Relaxed surfaces of CaMg2Mn2C5N10 (C2/m)

Miller indices refer to the conventional cell with roughly a = 28.9 Å, b = 3.4 Å, c = 5.2 Å, beta = 112.3°. A slab's termination, or an adsorbate's site, needn't be the most stable one. Unless it was free, the lattice is the bulk crystal's, which may come from another functional.

A (51-1) slab (40 C, 8 Ca, 16 Mg, 16 Mn and 80 N atoms), relaxed in r2SCAN+rVV10:
160
Lattice="12.2667 0 0 3.1444 14.012 0 0 0 24.0805" pbc="T T F"
N 5.471 13.194 7.496
N 11.605 13.193 7.498
N 6.394 2.44 7.693
N 12.528 2.44 7.693
N 7.11 10.45 7.712
N 13.243 10.45 7.713
C 3.16 0.011 7.814
C 9.294 0.011 7.814
Ca 0.144 0.052 7.77
Ca 6.278 0.051 7.77
N 4.549 5.151 7.829
N 10.682 5.151 7.83
N 2.75 7.817 7.827
N 8.883 7.817 7.827
C 8.121 11.072 7.982
C 14.254 11.072 7.982
N 4.014 0.845 8.146
N 10.148 0.846 8.146
C 1.253 3.037 8.06
C 7.386 3.037 8.059
C 3.776 8.394 8.118
C 9.91 8.394 8.119
Mn 5.131 11.152 8.101
Mn 11.264 11.151 8.102
Mn 4.365 3.024 8.155
Mn 10.498 3.024 8.156
C 5.571 5.722 8.153
C 11.704 5.722 8.153
Mg 2.562 5.762 8.299
Mg 8.696 5.761 8.299
Mg 6.895 8.423 8.26
Mg 13.028 8.423 8.261
N 3.002 11.713 8.284
N 9.135 11.713 8.286
N 4.818 8.98 8.443
N 10.951 8.979 8.444
N 2.264 3.638 8.454
N 8.397 3.638 8.454
N 6.606 6.3 8.508
N 12.739 6.3 8.508
N 0.399 0.052 10.151
N 6.533 0.051 10.151
N 4.535 3.153 10.342
N 10.668 3.153 10.342
N 5.258 11.289 10.274
N 11.391 11.289 10.275
N 2.699 5.894 10.434
N 8.832 5.894 10.434
N 7.039 8.59 10.398
N 13.172 8.59 10.398
C 1.228 0.816 10.632
Ca 4.288 0.791 10.585
C 7.362 0.815 10.632
Ca 10.421 0.791 10.585
Mn 3.187 11.936 10.592
Mn 9.321 11.936 10.592
Mn 2.411 3.709 10.738
Mn 8.545 3.709 10.738
Mg 4.97 9.17 10.691
C 8.053 9.18 10.744
Mg 11.104 9.17 10.691
C 14.187 9.18 10.744
C 6.25 11.884 10.683
C 12.384 11.883 10.684
C 5.512 3.752 10.779
C 11.645 3.752 10.778
C 3.712 6.474 10.803
Mg 6.766 6.459 10.777
C 9.845 6.474 10.804
Mg 12.899 6.459 10.777
N 2.064 1.574 11.11
N 8.198 1.573 11.11
N 2.932 9.771 11.09
N 9.065 9.771 11.09
N 7.239 12.478 11.088
N 13.373 12.478 11.088
N 6.489 4.349 11.214
N 12.622 4.349 11.213
N 4.722 7.055 11.171
N 10.856 7.054 11.171
N 5.203 9.389 12.91
N 11.336 9.389 12.909
N 3.436 12.095 12.867
N 9.569 12.095 12.867
N 4.716 0.858 12.971
N 10.85 0.858 12.971
N 2.686 3.966 12.992
N 8.819 3.966 12.992
N 6.993 6.673 12.991
N 13.126 6.673 12.991
C 1.872 7.264 13.336
C 8.005 7.264 13.337
Mg 3.159 9.985 13.303
C 6.213 9.969 13.277
Mg 9.292 9.985 13.303
C 12.346 9.97 13.277
C 4.413 12.692 13.302
Mn 7.513 12.735 13.343
C 10.546 12.692 13.302
Mn 13.647 12.735 13.343
C 5.552 1.616 13.448
C 11.685 1.616 13.448
C 3.675 4.56 13.397
C 9.808 4.56 13.397
Mg 4.955 7.274 13.39
Mg 11.088 7.274 13.39
Ca 2.492 1.641 13.495
Ca 8.626 1.641 13.495
Mn 6.737 4.507 13.488
Mn 12.871 4.508 13.488
N 7.226 10.549 13.646
N 13.359 10.55 13.646
N 2.886 7.854 13.683
N 9.019 7.854 13.683
N 5.39 13.291 13.738
N 11.524 13.291 13.738
N 4.667 5.155 13.806
N 10.801 5.155 13.805
N 6.381 2.38 13.929
N 12.514 2.381 13.929
N 5.107 7.464 15.637
N 11.241 7.465 15.637
N 3.319 10.143 15.573
N 9.453 10.143 15.573
N 7.661 12.806 15.627
N 13.795 12.806 15.627
N 6.923 4.73 15.796
N 13.056 4.731 15.795
Mg 3.03 8.021 15.82
Mg 9.164 8.021 15.82
Mg 7.363 10.682 15.781
Mg 13.496 10.683 15.781
N 2.766 1.586 15.934
N 8.899 1.586 15.935
C 4.354 10.722 15.927
C 10.488 10.722 15.927
Mn 5.56 13.42 15.925
Mn 11.693 13.42 15.925
Mn 4.794 5.292 15.979
Mn 10.927 5.292 15.978
C 6.149 8.05 15.962
C 12.282 8.05 15.962
C 8.672 13.407 16.021
C 14.806 13.407 16.021
C 1.804 5.372 16.098
C 7.938 5.372 16.099
C 3.621 2.421 16.267
Ca 6.636 2.38 16.311
C 9.754 2.421 16.267
Ca 12.769 2.381 16.31
N 7.175 8.627 16.253
N 13.308 8.627 16.253
N 5.376 11.293 16.251
N 11.51 11.293 16.251
N 2.815 5.994 16.368
N 8.948 5.994 16.367
N 3.531 14.004 16.388
N 9.664 14.004 16.387
N 4.454 3.25 16.584
N 10.587 3.251 16.583

A (100) slab (10 C, 2 Ca, 4 Mg, 4 Mn and 20 N atoms), relaxed in r2SCAN+rVV10 with the first 10 atoms held:
40
Lattice="3.3491 0 0 0 10.2766 0 0 0 26.7053" pbc="T T F"
N 1.675 2.381 11.469
N 1.675 7.519 11.469
N 0 4.103 13.219
N 0 9.242 13.219
C 0 0.127 13.609
Mg 1.675 2.692 13.612
C 0 5.265 13.609
Mg 1.675 7.831 13.612
N 0 1.288 13.999
N 0 6.427 13.999
N 0 1.231 7.579
N 0 6.369 7.579
C 0 2.281 8.19
Ca 1.675 4.913 8.248
C 0 7.419 8.19
Ca 1.675 10.052 8.248
N 0 3.358 8.797
N 0 8.496 8.797
N 1.675 0.086 10.602
N 1.675 5.224 10.602
C 1.675 1.233 11.037
Mn 0 3.763 10.992
C 1.675 6.371 11.037
Mn 0 8.901 10.992
N 1.675 2.944 15.796
N 1.675 8.082 15.796
C 1.675 4.119 16.135
C 1.675 9.258 16.135
Mg 0 1.556 16.178
Mg 0 6.694 16.178
N 1.675 0.157 16.476
N 1.675 5.295 16.476
N 0 1.757 18.414
N 0 6.896 18.414
Mn 1.675 0.327 18.658
C 0 2.956 18.74
Mn 1.675 5.465 18.658
C 0 8.094 18.74
N 0 4.138 19.028
N 0 9.277 19.028

A (100) slab (10 C, 2 Ca, 4 Mg, 4 Mn and 20 N atoms), relaxed in r2SCAN+rVV10 with the first 10 atoms held:
40
Lattice="3.3491 0 0 0 10.2766 0 0 0 26.6849" pbc="T T F"
N 1.675 3.009 11.469
N 1.675 8.147 11.469
N 0 4.941 13.198
N 0 10.08 13.198
C 0 0.944 13.647
Mn 1.675 3.479 13.631
C 0 6.082 13.647
Mn 1.675 8.618 13.631
N 0 2.087 14.094
N 0 7.226 14.094
N 0 1.915 7.64
N 0 7.054 7.64
C 0 3.098 7.936
C 0 8.237 7.936
Mn 1.675 0.62 8.055
Mn 1.675 5.758 8.055
N 0 4.293 8.271
N 0 9.431 8.271
N 1.675 0.92 10.2
N 1.675 6.059 10.2
C 1.675 1.962 10.841
Ca 0 4.515 10.767
C 1.675 7.1 10.841
Ca 0 9.653 10.767
N 1.675 3.783 15.868
N 1.675 8.921 15.868
C 1.675 4.958 16.214
C 1.675 10.096 16.214
Mg 0 2.391 16.26
Mg 0 7.529 16.26
N 1.675 0.993 16.56
N 1.675 6.131 16.56
N 0 2.568 18.51
N 0 7.707 18.51
Mg 1.675 1.139 18.685
Mg 1.675 6.277 18.685
C 0 3.772 18.81
C 0 8.911 18.81
N 0 4.958 19.075
N 0 10.096 19.075

A (100) slab (10 C, 2 Ca, 4 Mg, 4 Mn and 20 N atoms), relaxed in r2SCAN+rVV10:
40
Lattice="3.3491 0 0 0 10.2766 0 0 0 26.6652" pbc="T T F"
N 0 3.311 7.615
N 0 8.45 7.615
C 0 4.498 7.876
C 0 9.636 7.876
Mg 1.675 1.993 8.004
Mg 1.675 7.132 8.004
N 0 0.566 8.17
N 0 5.704 8.17
N 1.675 2.168 10.122
N 1.675 7.306 10.122
Mn 0 0.782 10.485
C 1.675 3.329 10.517
Mn 0 5.92 10.485
C 1.675 8.467 10.517
N 1.675 4.489 10.912
N 1.675 9.627 10.912
N 0 1.24 12.68
N 0 6.378 12.68
C 0 2.276 13.333
Ca 1.675 4.845 13.333
C 0 7.414 13.333
Ca 1.675 9.983 13.333
N 0 3.311 13.985
N 0 8.45 13.985
N 1.675 0.062 15.753
N 1.675 5.2 15.753
C 1.675 1.222 16.148
C 1.675 6.361 16.148
Mn 0 3.77 16.18
Mn 0 8.908 16.18
N 1.675 2.384 16.544
N 1.675 7.522 16.544
N 0 3.985 18.496
N 0 9.124 18.496
Mg 1.675 2.558 18.661
Mg 1.675 7.696 18.661
C 0 0.053 18.79
C 0 5.192 18.79
N 0 1.24 19.05
N 0 6.378 19.05

A (51-1) slab (60 C, 12 Ca, 24 Mg, 24 Mn and 120 N atoms), relaxed in r2SCAN+rVV10 with the first 80 atoms held:
240
Lattice="12.2667 0 0 3.1444 14.012 0 0 0 29.4526" pbc="T T F"
N 2.803 3.977 12.895
N 8.936 3.977 12.895
N 7.074 6.736 12.882
N 13.207 6.736 12.882
N 5.21 9.404 12.896
N 11.343 9.404 12.896
N 3.38 12.059 12.936
N 9.513 12.059 12.936
N 4.683 0.821 13.039
N 10.816 0.821 13.039
Mn 6.797 4.566 13.349
Mn 12.93 4.566 13.349
Ca 2.476 1.621 13.383
C 5.543 1.621 13.383
Ca 8.609 1.621 13.383
C 11.676 1.621 13.383
C 3.758 4.586 13.361
C 9.892 4.586 13.361
C 1.914 7.294 13.377
Mg 4.977 7.295 13.374
C 8.047 7.294 13.377
Mg 11.111 7.295 13.374
Mg 3.119 9.959 13.393
C 6.182 9.961 13.39
Mg 9.252 9.959 13.393
C 12.316 9.961 13.39
C 4.338 12.668 13.405
Mn 7.433 12.689 13.418
C 10.471 12.668 13.405
Mn 13.566 12.689 13.418
N 6.402 2.422 13.727
N 12.536 2.422 13.727
N 4.716 5.195 13.83
N 10.85 5.195 13.83
N 2.887 7.85 13.871
N 9.02 7.85 13.871
N 7.156 10.518 13.884
N 13.289 10.518 13.884
N 5.294 13.278 13.872
N 11.427 13.278 13.872
N 7.107 4.787 15.581
N 13.241 4.787 15.581
N 5.245 7.547 15.568
N 11.378 7.547 15.568
N 3.381 10.215 15.582
N 9.514 10.215 15.582
N 7.684 12.87 15.622
N 13.818 12.87 15.622
N 2.854 1.632 15.725
N 8.987 1.632 15.725
C 1.93 5.397 16.048
Mn 4.968 5.377 16.035
C 8.063 5.397 16.048
Mn 11.101 5.377 16.035
Ca 0.647 2.432 16.069
C 3.714 2.432 16.069
Ca 6.781 2.432 16.069
C 9.847 2.432 16.069
Mg 3.149 8.106 16.06
C 6.218 8.104 16.063
Mg 9.282 8.106 16.06
C 12.352 8.104 16.063
C 4.354 10.771 16.076
Mg 7.423 10.77 16.079
C 10.487 10.771 16.076
Mg 13.557 10.77 16.079
Mn 5.604 13.499 16.104
C 8.643 13.479 16.091
Mn 11.737 13.499 16.104
C 14.776 13.479 16.091
N 4.574 3.232 16.413
N 10.707 3.232 16.413
N 2.888 6.006 16.516
N 9.021 6.006 16.516
N 0.32 0.077 16.558
N 6.454 0.077 16.558
N 7.191 8.661 16.557
N 13.325 8.661 16.557
N 5.327 11.329 16.57
N 11.46 11.329 16.57
N 5.453 13.186 7.526
N 11.587 13.185 7.527
N 6.408 2.412 7.679
N 12.541 2.413 7.679
N 7.073 10.463 7.71
N 13.206 10.463 7.71
Ca 0.13 0.027 7.786
Ca 6.264 0.027 7.786
N 4.553 5.14 7.778
N 10.687 5.139 7.778
N 2.729 7.828 7.775
N 8.862 7.828 7.776
C 6.295 14.01 7.833
C 12.429 14.01 7.834
C 1.266 3.022 8.028
C 7.399 3.022 8.027
C 8.083 11.072 8.009
C 14.216 11.072 8.009
Mn 4.378 3.007 8.125
Mn 10.512 3.007 8.125
C 5.567 5.721 8.108
C 11.701 5.721 8.108
C 3.747 8.402 8.103
C 9.88 8.402 8.103
Mn 5.096 11.152 8.136
Mn 11.229 11.152 8.137
N 4.014 0.826 8.158
N 10.148 0.827 8.157
Mg 2.562 5.766 8.237
Mg 8.695 5.766 8.238
Mg 6.869 8.434 8.235
Mg 13.002 8.434 8.235
N 2.963 11.701 8.341
N 9.096 11.701 8.342
N 2.276 3.636 8.403
N 8.409 3.636 8.403
N 6.596 6.309 8.467
N 12.729 6.31 8.467
N 4.78 8.983 8.463
N 10.913 8.983 8.464
N 0.387 0.021 10.179
N 6.52 0.02 10.179
N 4.58 3.13 10.306
N 10.713 3.13 10.306
N 5.217 11.29 10.304
N 11.35 11.29 10.305
N 2.719 5.906 10.357
N 8.853 5.906 10.357
N 7.017 8.609 10.354
N 13.151 8.608 10.354
C 1.233 0.801 10.599
Ca 4.305 0.767 10.6
C 7.367 0.801 10.599
Ca 10.438 0.767 10.6
Mn 2.457 3.722 10.68
Mn 8.59 3.722 10.68
C 5.548 3.753 10.726
C 11.681 3.753 10.726
Mg 6.779 6.486 10.724
Mg 12.913 6.486 10.724
Mg 4.946 9.175 10.716
Mg 11.079 9.174 10.716
Mn 3.152 11.916 10.673
C 6.203 11.873 10.741
Mn 9.285 11.916 10.673
C 12.337 11.873 10.741
C 3.715 6.482 10.772
C 9.849 6.481 10.772
C 8.018 9.176 10.767
C 14.152 9.176 10.766
N 2.087 1.574 11.015
N 8.221 1.574 11.015
N 6.517 4.376 11.145
N 12.651 4.376 11.145
N 4.712 7.056 11.187
N 10.845 7.056 11.187
N 2.886 9.745 11.18
N 9.019 9.745 11.18
N 7.188 12.458 11.174
N 13.322 12.458 11.174
N 5.212 5.607 18.279
N 11.346 5.607 18.279
N 3.382 8.32 18.272
N 9.515 8.32 18.272
N 7.689 11.009 18.266
N 13.822 11.009 18.266
N 5.883 13.69 18.308
N 12.017 13.689 18.308
N 1.036 2.479 18.437
N 7.169 2.479 18.437
C 3.709 0.3 18.726
C 9.842 0.3 18.726
C 6.197 6.192 18.711
C 12.331 6.192 18.712
C 4.382 8.889 18.686
Mg 7.455 8.891 18.737
C 10.516 8.889 18.686
Mg 13.588 8.89 18.737
Mg 5.622 11.579 18.728
C 8.685 11.584 18.68
Mg 11.755 11.579 18.728
C 14.819 11.584 18.681
Mn 0.666 0.331 18.773
Mn 6.799 0.331 18.773
Mn 3.116 6.149 18.78
Mn 9.249 6.149 18.78
C 1.89 3.252 18.854
Ca 4.951 3.286 18.853
C 8.023 3.252 18.853
Ca 11.085 3.286 18.853
N 4.677 0.923 19.147
N 10.81 0.923 19.147
N 7.184 6.775 19.148
N 13.317 6.775 19.149
N 5.384 9.457 19.099
N 11.517 9.457 19.099
N 3.548 12.159 19.096
N 9.682 12.159 19.096
N 2.736 4.032 19.274
N 8.869 4.033 19.273
N 0.847 0.417 21.049
N 6.981 0.417 21.049
N 7.621 9.082 20.989
N 13.754 9.082 20.989
N 5.805 11.756 20.985
N 11.938 11.756 20.985
N 3.305 6.364 21.112
N 9.438 6.364 21.11
Mg 5.532 9.631 21.218
Mg 11.665 9.631 21.218
Mg 3.706 12.299 21.215
Mg 9.839 12.3 21.215
Mn 4.878 1.046 21.327
Mn 11.011 1.046 21.327
N 5.242 3.227 21.295
N 11.376 3.227 21.294
Mn 7.305 6.913 21.316
Mn 13.438 6.913 21.317
C 2.521 9.663 21.35
C 8.654 9.663 21.349
C 6.833 12.344 21.345
C 12.967 12.344 21.345
C 1.857 1.031 21.425
C 7.991 1.031 21.425
C 4.318 6.993 21.444
C 10.451 6.993 21.443
C 6.105 4.056 21.619
C 12.239 4.055 21.619
Ca 2.993 4.026 21.667
Ca 9.126 4.026 21.666
N 5.328 7.602 21.742
N 11.461 7.602 21.743
N 3.538 10.237 21.677
N 9.672 10.237 21.677
N 7.847 12.926 21.674
N 13.981 12.926 21.674
N 2.848 1.64 21.773
N 8.982 1.641 21.774
N 6.947 4.88 21.926
N 13.081 4.879 21.927
